Relaxed surfaces of CsTi10Ge10Sb10 (I4/mmm)

Miller indices refer to the conventional cell with roughly a = 3.7 Å, c = 90.3 Å. A slab's termination, or an adsorbate's site, needn't be the most stable one. Unless it was free, the lattice is the bulk crystal's, which may come from another functional.

A (118) slab (5 Cs, 50 Ge, 50 Sb and 50 Ti atoms), relaxed in r2SCAN+rVV10 with the first 55 atoms held:
155
Lattice="5.2086 0 0 2.6043 46.3776 0 0 0 29.5361" pbc="T T F"
Ti 5.209 29.075 12.572
Ge 3.906 35.399 12.694
Ge 6.511 35.399 12.694
Sb 5.209 6.841 12.792
Sb 2.604 30.177 12.826
Cs 2.604 41.698 12.809
Ge 1.302 1.619 12.925
Ge 3.906 1.619 12.925
Ti 2.604 7.943 13.046
Ti 2.604 20.488 13.265
Sb 5.209 32.026 13.253
Ge 3.906 26.806 13.385
Ge 6.511 26.806 13.385
Sb 5.209 21.584 13.518
Ti 2.604 33.137 13.509
Sb 5.209 44.544 13.465
Ti 2.604 45.705 13.733
Sb 2.604 23.438 13.945
Ti 5.209 11.9 13.958
Ge 1.302 18.217 14.078
Ge 3.906 18.217 14.078
Sb 2.604 12.996 14.211
Ti 5.209 24.534 14.198
Ti 5.209 37.106 14.423
Ti 2.604 3.296 14.648
Sb 5.209 14.849 14.638
Sb 2.604 38.267 14.691
Ge 1.302 9.627 14.771
Ge 3.906 9.627 14.771
Sb 5.209 4.407 14.904
Ti 2.604 15.945 14.891
Ti 2.604 28.49 15.11
Ge 3.906 34.814 15.231
Ge 6.511 34.814 15.231
Sb 2.604 6.256 15.33
Cs 5.209 41.113 15.347
Sb 5.209 29.592 15.364
Ge 1.302 1.034 15.463
Ge 3.906 1.034 15.463
Ti 5.209 7.358 15.584
Ti 5.209 19.903 15.803
Sb 2.604 31.442 15.79
Ge 3.906 26.221 15.923
Ge 6.511 26.221 15.923
Ti 5.209 32.552 16.046
Sb 2.604 43.959 16.003
Sb 2.604 20.999 16.056
Ti 5.209 45.12 16.271
Ti 2.604 11.315 16.496
Sb 5.209 22.853 16.483
Ge 1.302 17.632 16.616
Ge 3.906 17.632 16.616
Sb 5.209 12.411 16.749
Ti 2.604 23.949 16.736
Ti 2.604 36.521 16.961
Sb 5.209 21.95 7.963
Ti 2.604 21.577 8.403
Ge 3.906 27.928 8.416
Ge 6.511 27.928 8.416
Sb 2.604 13.301 8.637
Sb 2.604 24.651 8.749
Ge 1.317 19.264 8.92
Ge 3.892 19.264 8.92
Ti 5.209 12.958 9.092
Ti 5.209 25.705 9.203
Sb 2.604 39.055 9.268
Cs 5.209 42.39 9.273
Sb 5.209 5.1 9.53
Sb 5.209 15.946 9.455
Ge 1.292 10.66 9.606
Ge 3.917 10.66 9.606
Ti 2.604 4.388 9.802
Ti 5.209 38.241 9.788
Ti 2.604 17.063 9.899
Sb 5.209 30.443 9.992
Ti 2.604 29.566 10.109
Sb 2.604 7.459 10.183
Ge 3.924 35.874 10.153
Ge 6.493 35.874 10.153
Ge 1.322 2.104 10.337
Ge 3.887 2.104 10.337
Ti 5.209 8.455 10.58
Ti 5.209 21.055 10.745
Sb 2.604 32.695 10.686
Sb 2.604 45.534 10.695
Ge 3.91 27.335 10.88
Ge 6.507 27.335 10.88
Sb 2.604 22.177 10.985
Ti 5.209 33.689 11.067
Ti 2.604 12.467 11.44
Sb 5.209 23.961 11.384
Ti 5.209 46.247 11.393
Ge 1.31 18.798 11.506
Ge 3.899 18.798 11.506
Sb 5.209 13.611 11.671
Ti 2.604 25.076 11.652
Ti 2.604 37.637 11.864
Ti 5.209 3.875 12.144
Sb 2.604 15.38 12.085
Ge 1.295 10.216 12.201
Ge 3.914 10.216 12.201
Ti 5.209 16.521 12.323
Sb 5.209 38.934 12.304
Sb 2.604 5.027 12.39
Ti 5.209 2.737 17.193
Sb 2.604 14.223 17.174
Ge 1.295 9.039 17.338
Ge 3.914 9.039 17.338
Sb 5.209 37.773 17.271
Sb 2.604 3.875 17.446
Ti 5.209 15.369 17.405
Ti 5.209 27.964 17.636
Sb 2.604 29.06 17.84
Ge 3.905 34.214 17.764
Ge 6.512 34.214 17.764
Sb 5.209 5.656 17.87
Ge 1.312 0.47 18.008
Ge 3.896 0.47 18.008
Ti 2.604 6.787 18.106
Ti 2.604 19.354 18.251
Sb 5.209 30.884 18.267
Cs 2.604 40.486 18.287
Sb 5.209 43.3 18.394
Ge 3.901 25.677 18.592
Ge 6.516 25.677 18.592
Ti 2.604 31.97 18.57
Sb 5.209 20.45 18.684
Ti 2.604 44.604 18.834
Ti 5.209 10.776 18.953
Ti 5.209 23.41 19.078
Ge 1.315 17.167 19.207
Ge 3.893 17.167 19.207
Ti 5.209 35.96 19.298
Sb 2.604 11.9 19.38
Sb 2.604 23.015 19.525
Ti 2.604 2.185 19.634
Ti 2.604 14.88 19.751
Ge 1.289 8.589 19.927
Ge 3.92 8.589 19.927
Ti 2.604 27.541 20.012
Sb 2.604 36.648 20.03
Sb 5.209 3.288 20.076
Sb 5.209 14.551 20.223
Ge 3.934 33.708 20.338
Ge 6.483 33.708 20.338
Ti 5.209 6.288 20.45
Ge 3.925 46.364 20.537
Ge 6.492 46.364 20.537
Sb 5.209 28.172 20.582
Sb 2.604 5.945 20.909
Ti 5.209 31.39 20.872
Ti 5.209 44 20.905
Sb 2.604 30.619 21.173
Sb 2.604 43.174 21.45
Cs 5.209 39.823 21.643

A (110) slab (4 Cs, 40 Ge, 40 Sb and 40 Ti atoms), relaxed in r2SCAN+rVV10 with the first 52 atoms held:
124
Lattice="5.2086 0 0 -2.6043 45.1926 0 0 0 26.7971" pbc="T T F"
Cs 2.604 0 12.096
Sb 0 2.921 12.096
Ti 2.604 4.112 12.096
Ti 0 8.185 12.096
Sb 2.604 9.325 12.096
Sb 0 11.222 12.096
Ti 2.604 12.353 12.096
Ti 0 16.414 12.096
Sb 2.604 17.538 12.096
Sb 0 19.441 12.096
Ti 2.604 20.565 12.096
Ti 0 24.627 12.096
Sb 2.604 25.752 12.096
Sb 0 27.654 12.096
Ti 2.604 28.779 12.096
Ti 0 32.839 12.096
Sb 2.604 33.97 12.096
Sb 0 35.868 12.096
Ti 2.604 37.008 12.096
Ti 0 41.081 12.096
Sb 2.604 42.272 12.096
Ge 1.302 6.164 13.399
Ge 3.906 6.164 13.399
Ge 1.302 14.382 13.399
Ge 3.906 14.382 13.399
Ge -1.302 22.596 13.399
Ge 1.302 22.596 13.399
Ge -1.302 30.811 13.399
Ge 1.302 30.811 13.399
Ge -1.302 39.029 13.399
Ge 1.302 39.029 13.399
Cs 0 0 14.701
Sb 2.604 2.921 14.701
Ti 0 4.112 14.701
Ti 2.604 8.185 14.701
Sb 0 9.325 14.701
Sb 2.604 11.222 14.701
Ti 0 12.353 14.701
Ti 2.604 16.414 14.701
Sb 0 17.538 14.701
Sb 2.604 19.441 14.701
Ti 0 20.565 14.701
Ti 2.604 24.627 14.701
Sb 0 25.752 14.701
Sb 2.604 27.654 14.701
Ti 0 28.779 14.701
Ti 2.604 32.839 14.701
Sb 0 33.97 14.701
Sb 2.604 35.868 14.701
Ti 0 37.008 14.701
Ti 2.604 41.081 14.701
Sb 0 42.272 14.701
Ge 1.307 14.397 8.294
Ge 3.902 14.397 8.294
Ge -1.301 22.596 8.302
Ge 1.301 22.596 8.302
Ge -1.302 30.813 8.309
Ge 1.302 30.813 8.309
Ge -1.329 39.034 8.281
Ge 1.329 39.034 8.281
Cs 0 0.041 8.455
Sb 0 41.733 9.036
Sb 0 8.524 9.125
Sb 2.604 3.284 9.155
Sb 0 17.205 9.283
Sb 0 25.486 9.328
Sb 2.604 27.88 9.348
Sb 0 33.69 9.309
Sb 2.604 11.284 9.368
Sb 2.604 19.644 9.359
Sb 2.604 36.024 9.415
Ti 0 37.051 9.536
Ti 0 12.404 9.559
Ti 2.604 16.369 9.569
Ti 0 20.619 9.564
Ti 2.604 24.576 9.565
Ti 0 28.831 9.552
Ti 2.604 32.796 9.559
Ti 2.604 8.254 9.67
Ti 2.604 41.004 9.707
Ti 0 4.069 9.752
Ge 1.307 6.164 10.722
Ge 3.901 6.164 10.722
Ge 1.3 14.366 10.837
Ge 3.908 14.366 10.837
Ge -1.302 22.594 10.843
Ge 1.302 22.594 10.843
Ge -1.301 30.811 10.847
Ge 1.301 30.811 10.847
Ge -1.297 39.011 10.851
Ge 1.297 39.011 10.851
Ge 1.296 6.186 15.954
Ge 3.913 6.186 15.954
Ge 1.298 14.388 16.097
Ge 3.911 14.388 16.097
Ge 1.304 22.597 16.097
Ge 3.905 22.597 16.097
Ge -1.303 30.816 16.103
Ge 1.303 30.816 16.103
Ge -1.313 39.027 16.059
Ge 1.313 39.027 16.059
Ti 0 41.107 17.029
Ti 2.604 4.188 17.092
Ti 2.604 12.279 17.125
Ti 0 16.486 17.143
Ti 2.604 20.498 17.14
Ti 0 24.724 17.125
Ti 2.604 28.736 17.123
Ti 0 32.939 17.124
Ti 2.604 36.968 17.115
Ti 0 8.129 17.25
Sb 2.604 9.265 17.418
Sb 2.604 17.329 17.484
Sb 0 19.665 17.487
Sb 0 27.757 17.514
Sb 0 35.982 17.508
Sb 2.604 25.072 17.637
Sb 2.604 33.305 17.625
Sb 0 12.019 17.676
Sb 2.604 41.816 17.666
Sb 0 3.464 17.757
Cs 0 45.119 18.323
Ge 1.331 6.142 18.544
Ge 3.878 6.142 18.544

A (1 1 18) slab (5 Cs, 50 Ge, 50 Sb and 50 Ti atoms), relaxed in r2SCAN+rVV10 with the first 59 atoms held:
155
Lattice="5.2086 0 0 0 50.9091 0 0 0 27.9057" pbc="T T F"
Ti 0 3.868 11.862
Sb 2.604 9.671 11.938
Sb 0 21.049 11.972
Ti 2.604 26.876 12.06
Sb 2.604 44.085 12.184
Ge 1.302 24.455 12.271
Ge 3.906 24.455 12.271
Ti 0 49.893 12.262
Ti 2.604 22.061 12.496
Ge 1.302 47.489 12.483
Ge 3.906 47.489 12.483
Sb 0 27.933 12.608
Ti 0 45.089 12.705
Sb 0 11.36 12.814
Sb 2.604 50.891 12.78
Ti 2.604 17.162 12.889
Sb 2.604 34.318 12.986
Ge 1.302 14.761 13.111
Ge 3.906 14.761 13.111
Ti 0 40.19 13.097
Ti 2.604 12.358 13.331
Ge 1.302 37.796 13.323
Ge 3.906 37.796 13.323
Sb 0 18.166 13.41
Ti 0 35.375 13.534
Sb 2.604 41.202 13.622
Sb 0 1.671 13.656
Ti 2.604 7.474 13.732
Ge 1.302 5.071 13.953
Ge 3.906 5.071 13.953
Cs 2.604 30.526 13.953
Ti 2.604 2.669 14.174
Sb 0 8.472 14.25
Sb 2.604 19.85 14.283
Ti 0 25.677 14.372
Sb 0 42.886 14.496
Ge 1.302 23.256 14.583
Ge 3.906 23.256 14.583
Ti 2.604 48.694 14.574
Ti 0 20.862 14.808
Ge 1.302 46.29 14.795
Ge 3.906 46.29 14.795
Sb 2.604 26.734 14.92
Ti 2.604 43.89 15.017
Sb 2.604 10.161 15.126
Sb 0 49.692 15.092
Ti 0 15.963 15.201
Sb 0 33.119 15.297
Ge 1.302 13.562 15.423
Ge 3.906 13.562 15.423
Ti 2.604 38.991 15.409
Ti 0 11.159 15.643
Ge 1.302 36.597 15.635
Ge 3.906 36.597 15.635
Sb 2.604 16.967 15.722
Ti 2.604 34.176 15.846
Sb 0 40.003 15.934
Sb 2.604 0.472 15.968
Ti 0 6.275 16.044
Sb 0 13.65 8.136
Sb 0 19.797 8.073
Sb 2.604 37.388 8.237
Cs 2.604 33.651 8.33
Ge 1.308 17.012 8.378
Ge 3.9 17.012 8.378
Ti 2.604 19.366 8.445
Ge 1.281 40.155 8.665
Ge 3.928 40.155 8.665
Ti 0 42.499 8.671
Sb 2.604 43.374 8.699
Ti 2.604 14.636 8.822
Sb 0 10.758 8.949
Sb 0 4.068 9.012
Ti 0 37.725 9.114
Ge 1.315 7.403 9.286
Ge 3.893 7.403 9.286
Ti 2.604 9.815 9.269
Sb 2.604 22.211 9.554
Ti 2.604 5.013 9.67
Sb 2.604 28.83 9.707
Sb 0 45.461 9.841
Sb 0 1.15 9.872
Ge 1.288 25.543 9.919
Ge 3.92 25.543 9.919
Ti 0 27.901 9.994
Ti 2.604 0.158 10.113
Ge 1.33 48.648 10.144
Ge 3.879 48.648 10.144
Ti 0 23.197 10.264
Sb 2.604 12.465 10.492
Ti 2.604 46.251 10.461
Ti 0 18.34 10.596
Sb 0 35.438 10.585
Ge 1.307 15.96 10.783
Ge 3.901 15.96 10.783
Ti 2.604 41.407 10.819
Ti 0 13.549 10.963
Ge 1.303 39.032 11.032
Ge 3.905 39.032 11.032
Sb 2.604 19.396 11.102
Ti 2.604 36.612 11.213
Sb 2.604 2.807 11.335
Sb 0 42.448 11.338
Ti 0 8.682 11.429
Cs 0 31.727 11.357
Ge 1.304 6.278 11.63
Ge 3.904 6.278 11.63
Ge 1.304 3.865 16.276
Ge 3.904 3.865 16.276
Ti 0 1.46 16.477
Cs 0 29.325 16.549
Sb 2.604 7.336 16.57
Sb 0 18.604 16.568
Ti 2.604 24.439 16.693
Sb 2.604 41.656 16.804
Ge 1.303 22.02 16.874
Ge 3.905 22.02 16.874
Ti 0 47.502 16.942
Ti 2.604 19.644 17.087
Ge 1.307 45.092 17.122
Ge 3.901 45.092 17.122
Sb 0 25.614 17.32
Ti 0 42.712 17.309
Ti 2.604 14.801 17.445
Sb 2.604 48.586 17.414
Ti 0 37.854 17.642
Ti 2.604 9.984 17.793
Ge 1.33 12.403 17.762
Ge 3.879 12.403 17.762
Ti 0 33.151 17.912
Sb 0 8.993 18.034
Ge 1.288 35.509 17.986
Ge 3.92 35.509 17.986
Sb 0 15.591 18.065
Ti 2.604 5.13 18.236
Sb 2.604 32.221 18.199
Sb 2.604 38.841 18.351
Ti 2.604 0.327 18.637
Ge 1.315 2.739 18.62
Ge 3.893 2.739 18.62
Ti 0 23.327 18.792
Sb 0 6.074 18.894
Sb 0 50.294 18.957
Ti 2.604 46.416 19.084
Sb 2.604 17.677 19.207
Ti 0 18.553 19.234
Ge 1.281 20.897 19.241
Ge 3.928 20.897 19.241
Ti 2.604 41.686 19.46
Ge 1.308 44.04 19.528
Ge 3.9 44.04 19.528
Cs 2.604 27.401 19.576
Sb 2.604 23.663 19.669
Sb 0 41.255 19.833
Sb 0 47.402 19.77

A (114) slab (4 Cs, 40 Ge, 40 Sb and 40 Ti atoms), relaxed in r2SCAN+rVV10 with the first 49 atoms held:
124
Lattice="5.2086 0 0 2.6043 45.4917 0 0 0 26.9669" pbc="T T F"
Sb 5.209 8.071 11.612
Ti 5.209 31.729 11.717
Sb 2.604 9.956 11.83
Ge 1.302 21.404 11.838
Ge 3.906 21.404 11.838
Sb 2.604 32.852 11.847
Ti 5.209 11.079 11.959
Sb 5.209 34.737 12.064
Ti 2.604 35.87 12.195
Ti 2.604 15.113 12.424
Ge 1.302 4.781 12.544
Ge 3.906 4.781 12.544
Sb 5.209 16.23 12.553
Ti 5.209 39.916 12.661
Sb 2.604 18.12 12.77
Ge 3.906 29.564 12.779
Ge 6.511 29.564 12.779
Sb 2.604 41.099 12.797
Ti 5.209 19.237 12.899
Cs 5.209 44.001 13.132
Ti 2.604 23.273 13.364
Sb 5.209 1.41 13.466
Ge 1.302 12.946 13.485
Ge 3.906 12.946 13.485
Sb 5.209 24.39 13.493
Ti 2.604 2.594 13.603
Sb 2.604 26.28 13.711
Ge 3.906 37.729 13.72
Ge 6.511 37.729 13.72
Ti 5.209 27.397 13.84
Ti 5.209 6.64 14.069
Sb 2.604 7.773 14.199
Ti 2.604 31.431 14.305
Sb 5.209 9.658 14.417
Ge 1.302 21.106 14.425
Ge 3.906 21.106 14.425
Sb 5.209 32.554 14.434
Ti 2.604 10.781 14.546
Sb 2.604 34.439 14.651
Ti 5.209 35.572 14.782
Ti 5.209 14.815 15.011
Ge 1.302 4.483 15.131
Ge 3.906 4.483 15.131
Sb 2.604 15.932 15.14
Ti 2.604 39.618 15.248
Sb 5.209 17.822 15.358
Ge 3.906 29.266 15.366
Ge 6.511 29.266 15.366
Sb 5.209 40.801 15.385
Sb 5.209 24.389 7.954
Sb 2.604 27.004 8.341
Ti 2.604 23.929 8.43
Ge 3.876 38.335 8.61
Ge 6.541 38.335 8.61
Sb 2.604 8.123 8.812
Sb 5.209 32.385 8.812
Ti 5.209 27.85 8.869
Ti 5.209 7.25 9.092
Sb 5.209 10.512 9.07
Ge 1.319 21.641 9.229
Ge 3.89 21.641 9.229
Ti 2.604 32.051 9.325
Sb 2.604 35.096 9.377
Ti 2.604 11.251 9.521
Sb 2.604 15.716 9.479
Cs 2.604 44.364 9.536
Ti 5.209 36.215 9.668
Sb 5.209 40.91 9.694
Ge 1.273 5.03 9.933
Ge 3.935 5.03 9.933
Ti 5.209 15.427 10.016
Sb 5.209 18.393 10.099
Ge 3.911 29.836 10.1
Ge 6.507 29.836 10.1
Ti 2.604 40.111 10.278
Ti 2.604 19.539 10.395
Sb 2.604 2.129 10.58
Ge 1.309 13.228 10.804
Ge 3.9 13.228 10.804
Ti 5.209 23.572 10.767
Sb 2.604 24.661 10.961
Ti 5.209 2.894 11.218
Sb 5.209 26.53 11.181
Ti 2.604 27.638 11.231
Ge 3.913 37.996 11.178
Ge 6.504 37.996 11.178
Ti 2.604 6.948 11.492
Ti 2.604 18.946 15.457
Sb 2.604 0.973 15.898
Ti 5.209 22.979 15.859
Ge 1.305 12.683 16.032
Ge 3.903 12.683 16.032
Sb 2.604 24.029 16.11
Ti 5.209 2.34 16.242
Cs 2.604 43.599 16.215
Ti 2.604 27.141 16.374
Ge 3.901 37.426 16.381
Ge 6.516 37.426 16.381
Ti 2.604 6.358 16.554
Sb 5.209 26.289 16.561
Sb 5.209 7.408 16.815
Ti 5.209 31.089 16.828
Ti 5.209 10.553 17.067
Ge 1.29 20.909 17.064
Ge 3.918 20.909 17.064
Sb 2.604 32.188 17.138
Ti 2.604 35.226 17.184
Sb 2.604 9.723 17.291
Ti 2.604 14.495 17.524
Ti 5.209 39.398 17.588
Ge 1.317 4.277 17.7
Ge 3.891 4.277 17.7
Sb 5.209 34.894 17.691
Sb 5.209 15.578 17.844
Ti 5.209 18.658 17.864
Ge 3.903 28.956 17.882
Ge 6.514 28.956 17.882
Ti 2.604 1.957 18.316
Sb 2.604 40.081 18.289
Sb 2.604 18.335 18.351
Ge 1.299 12.373 18.56
Ge 3.909 12.373 18.56
Sb 5.209 1.192 18.965
Cs 5.209 43.299 19.582
